Relaxed structures: Fm-3m Pt(110) on I4/mcm Hf2Si(211)

12 cells of Pt(110) on 3 of Hf2Si(211), with [1-10] along [01-1]; the film is strained by +0.0% and −1.1% in the plane and +1.1% along its normal. The learned potential PET-MAD placed the film on the substrate, for up to three pairs of terminations. DFT then relaxed up to 6 Å on each side of the interface, with the rest of the substrate held and the rest of the film rigid, and the same atoms of each slab alone.

The interface (Hf60Pt108Si30), relaxed in r2SCAN+rVV10:
198
Lattice="-1.5258 8.1858 0 -15.8801 0 0 0 0 38.4" pbc="T T F"
Si -14.183 7.603 7.139
Si -8.89 7.603 7.139
Si -3.596 7.603 7.139
Hf -15.432 3.167 7.507
Hf -10.139 3.167 7.507
Hf -4.846 3.167 7.507
Hf -12.88 5.221 7.775
Hf -7.586 5.221 7.775
Hf -2.293 5.221 7.775
Hf -16.887 8.109 7.859
Hf -11.593 8.109 7.859
Hf -6.3 8.109 7.859
Hf -12.847 1.966 8.21
Hf -7.553 1.966 8.21
Hf -2.26 1.966 8.21
Si -15.501 5.788 8.324
Si -10.207 5.788 8.324
Si -4.914 5.788 8.324
Si -11.495 3.881 9.716
Si -6.202 3.881 9.716
Si -0.908 3.881 9.716
Hf -14.129 7.619 9.942
Hf -8.836 7.619 9.942
Hf -3.542 7.619 9.942
Hf -15.385 1.545 10.247
Hf -10.091 1.545 10.247
Hf -4.798 1.545 10.247
Hf -14.143 4.382 10.38
Hf -8.85 4.382 10.38
Hf -3.557 4.382 10.38
Hf -16.889 6.471 10.696
Hf -11.596 6.471 10.696
Hf -6.302 6.471 10.696
Si -12.738 2.035 10.98
Si -7.444 2.035 10.98
Si -2.151 2.035 10.98
Si -13.996 0.177 12.24
Si -8.703 0.177 12.24
Si -3.41 0.177 12.24
Hf -11.357 3.922 12.478
Hf -6.063 3.922 12.478
Hf -0.77 3.922 12.478
Hf -14.131 6.015 12.798
Hf -8.838 6.015 12.798
Hf -3.545 6.015 12.798
Hf -11.35 0.665 12.954
Hf -6.056 0.665 12.954
Hf -0.763 0.665 12.954
Hf -14.124 2.759 13.274
Hf -8.831 2.759 13.274
Hf -3.537 2.759 13.274
Si -16.778 6.504 13.512
Si -11.485 6.504 13.512
Si -6.191 6.504 13.512
Si -12.764 4.674 14.746
Si -7.437 4.614 14.823
Si -2.155 4.65 14.788
Hf -8.508 0.148 14.986
Hf -13.895 0.245 14.974
Hf -3.301 0.212 15.015
Hf -0.807 2.345 15.325
Hf -11.383 2.367 15.274
Hf -6.053 2.284 15.358
Hf -4.793 5.12 15.419
Hf -15.422 5.137 15.488
Hf -10.101 5.1 15.464
Hf -12.92 7.223 15.742
Hf -2.299 7.185 15.807
Hf -7.541 7.114 15.943
Si -8.684 2.752 16.05
Si -14.058 2.837 16.05
Si -3.42 2.786 16.158
Si -9.989 0.907 17.014
Si -15.319 0.982 17.142
Si -4.632 0.979 17.278
Hf -12.681 4.766 17.503
Hf -2.008 4.673 17.611
Hf -7.109 4.453 17.734
Hf -15.402 6.84 17.843
Hf -4.761 6.812 17.764
Hf -12.633 1.496 17.917
Hf -10.17 6.671 17.901
Hf -7.248 1.159 18.024
Hf -2.015 1.45 18.353
Hf -10.173 3.425 18.398
Si -12.787 7.335 18.426
Si -2.178 7.255 18.493
Hf -15.186 3.531 18.733
Si -7.536 6.859 18.93
Pt -9.926 0.927 19.331
Pt -15.109 0.8 19.451
Pt -4.425 0.373 19.578
Pt -5.559 5.551 19.837
Pt -7.945 2.677 19.942
Pt -12.596 3.398 19.86
Pt -8.941 5.113 19.933
Pt -13.753 5.788 19.887
Pt -1.578 3.421 20.008
Pt -16.745 5.924 19.976
Hf -4.813 2.994 20.099
Pt -12.394 0.369 20.262
Pt -9.413 7.715 20.301
Pt -3.327 7.468 20.483
Pt -2.74 1.562 21.305
Pt -10.412 2.946 21.26
Pt -3.354 4.916 21.315
Pt -11.301 5.681 21.279
Pt -6.24 1.216 21.544
Pt -14.676 2.322 21.544
Pt -7.284 6.7 21.618
Pt -10.173 0.197 21.791
Pt -6.78 3.951 21.795
Pt -15.8 7.76 21.761
Pt -15.193 4.923 21.86
Pt -12.797 3.982 22.745
Pt -1.143 3.309 22.797
Pt -0.555 0.641 22.851
Pt -12.4 1.315 22.92
Pt -4.584 2.854 22.872
Pt -9.143 4.815 22.859
Pt -13.454 6.696 22.934
Pt -4.148 0.093 22.986
Pt -8.505 2.06 22.973
Pt -5.196 5.64 23.007
Pt -1.517 6.087 22.97
Pt -9.552 7.496 23.035
Pt -14.608 2.392 24.28
Pt -10.739 3.06 24.269
Pt -3.081 4.457 24.348
Pt -11.294 5.75 24.293
Pt -3.555 7.2 24.334
Pt -10.259 0.318 24.414
Pt -6.359 1.07 24.356
Pt -2.562 1.727 24.353
Pt -6.905 3.777 24.411
Pt -15.101 5.066 24.435
Pt -7.425 6.493 24.367
Pt -15.635 7.839 24.399
Pt -4.226 0.005 25.767
Pt -0.383 0.687 25.767
Pt -12.42 1.37 25.767
Pt -8.577 2.052 25.767
Pt -4.735 2.734 25.767
Pt -0.892 3.416 25.767
Pt -12.929 4.098 25.767
Pt -9.086 4.78 25.767
Pt -5.243 5.462 25.767
Pt -1.4 6.145 25.767
Pt -13.437 6.827 25.767
Pt -9.595 7.509 25.767
Pt -10.245 0.346 27.144
Pt -6.402 1.028 27.144
Pt -2.559 1.71 27.144
Pt -14.596 2.393 27.144
Pt -10.753 3.075 27.144
Pt -6.91 3.757 27.144
Pt -3.068 4.439 27.144
Pt -15.105 5.121 27.144
Pt -11.262 5.803 27.144
Pt -7.419 6.485 27.144
Pt -3.576 7.168 27.144
Pt -15.613 7.85 27.144
Pt -4.225 0.006 28.547
Pt -0.383 0.688 28.547
Pt -12.42 1.37 28.547
Pt -8.577 2.052 28.547
Pt -4.734 2.734 28.547
Pt -0.891 3.416 28.547
Pt -12.928 4.099 28.547
Pt -9.085 4.781 28.547
Pt -5.243 5.463 28.547
Pt -1.4 6.145 28.547
Pt -13.437 6.827 28.547
Pt -9.594 7.509 28.547
Pt -10.24 0.346 30.044
Pt -6.397 1.028 30.044
Pt -2.554 1.711 30.044
Pt -14.591 2.393 30.044
Pt -10.749 3.075 30.044
Pt -6.906 3.757 30.044
Pt -3.063 4.439 30.044
Pt -15.1 5.121 30.044
Pt -11.257 5.803 30.044
Pt -7.414 6.486 30.044
Pt -3.571 7.168 30.044
Pt -15.609 7.85 30.044
Pt -4.22 0.005 31.248
Pt -0.377 0.687 31.248
Pt -12.414 1.369 31.248
Pt -8.571 2.051 31.248
Pt -4.729 2.733 31.248
Pt -0.886 3.415 31.248
Pt -12.923 4.098 31.248
Pt -9.08 4.78 31.248
Pt -5.237 5.462 31.248
Pt -1.394 6.144 31.248
Pt -13.432 6.826 31.248
Pt -9.589 7.508 31.248

The strained slab of Fm-3m Pt(110) alone (Pt108), relaxed in r2SCAN+rVV10:
108
Lattice="-1.5258 8.1858 0 -15.8801 0 0 0 0 24" pbc="T T F"
Pt -4.218 0.026 6.558
Pt -0.375 0.708 6.558
Pt -12.413 1.39 6.558
Pt -8.57 2.073 6.558
Pt -4.727 2.754 6.558
Pt -0.884 3.437 6.558
Pt -12.921 4.119 6.558
Pt -9.079 4.801 6.558
Pt -5.236 5.483 6.558
Pt -1.393 6.165 6.558
Pt -13.43 6.847 6.558
Pt -9.587 7.529 6.558
Pt -10.237 0.366 7.739
Pt -6.394 1.049 7.74
Pt -2.551 1.731 7.739
Pt -14.588 2.413 7.74
Pt -10.746 3.095 7.739
Pt -6.903 3.777 7.739
Pt -3.06 4.459 7.739
Pt -15.097 5.141 7.74
Pt -11.255 5.824 7.741
Pt -7.411 6.506 7.74
Pt -3.568 7.188 7.74
Pt -15.606 7.87 7.74
Pt -4.219 0.024 9.255
Pt -0.376 0.706 9.255
Pt -12.413 1.388 9.255
Pt -8.571 2.07 9.255
Pt -4.728 2.753 9.255
Pt -0.885 3.435 9.255
Pt -12.922 4.117 9.255
Pt -9.079 4.799 9.255
Pt -5.236 5.481 9.255
Pt -1.393 6.163 9.255
Pt -13.431 6.846 9.255
Pt -9.588 7.528 9.255
Pt -10.238 0.365 10.6
Pt -6.395 1.047 10.6
Pt -2.552 1.729 10.6
Pt -14.589 2.411 10.6
Pt -10.746 3.094 10.6
Pt -6.904 3.776 10.6
Pt -3.061 4.458 10.6
Pt -15.098 5.14 10.6
Pt -11.255 5.822 10.6
Pt -7.412 6.504 10.6
Pt -3.569 7.186 10.6
Pt -15.607 7.869 10.6
Pt -4.22 0.024 12.008
Pt -0.377 0.706 12.008
Pt -12.414 1.389 12.008
Pt -8.571 2.071 12.008
Pt -4.728 2.753 12.008
Pt -0.885 3.435 12.008
Pt -12.923 4.117 12.008
Pt -9.08 4.799 12.008
Pt -5.237 5.481 12.008
Pt -1.394 6.164 12.008
Pt -13.431 6.846 12.008
Pt -9.588 7.528 12.008
Pt -10.239 0.365 13.385
Pt -6.396 1.047 13.385
Pt -2.553 1.729 13.385
Pt -14.59 2.412 13.385
Pt -10.747 3.094 13.385
Pt -6.904 3.776 13.385
Pt -3.061 4.458 13.385
Pt -15.099 5.14 13.385
Pt -11.256 5.822 13.385
Pt -7.413 6.504 13.385
Pt -3.57 7.187 13.385
Pt -15.607 7.869 13.385
Pt -4.219 0.025 14.788
Pt -0.376 0.707 14.788
Pt -12.414 1.389 14.788
Pt -8.571 2.071 14.788
Pt -4.728 2.753 14.788
Pt -0.885 3.435 14.788
Pt -12.922 4.118 14.788
Pt -9.079 4.8 14.788
Pt -5.237 5.482 14.788
Pt -1.394 6.164 14.788
Pt -13.431 6.846 14.788
Pt -9.588 7.528 14.788
Pt -10.234 0.365 16.285
Pt -6.391 1.047 16.285
Pt -2.548 1.73 16.285
Pt -14.585 2.412 16.285
Pt -10.742 3.094 16.285
Pt -6.899 3.776 16.285
Pt -3.057 4.458 16.285
Pt -15.094 5.14 16.285
Pt -11.251 5.822 16.285
Pt -7.408 6.505 16.285
Pt -3.565 7.187 16.285
Pt -15.602 7.869 16.285
Pt -4.214 0.024 17.489
Pt -0.371 0.706 17.489
Pt -12.408 1.388 17.489
Pt -8.565 2.07 17.489
Pt -4.722 2.752 17.489
Pt -0.88 3.434 17.489
Pt -12.917 4.117 17.489
Pt -9.074 4.799 17.489
Pt -5.231 5.481 17.489
Pt -1.388 6.163 17.489
Pt -13.425 6.845 17.489
Pt -9.582 7.527 17.489
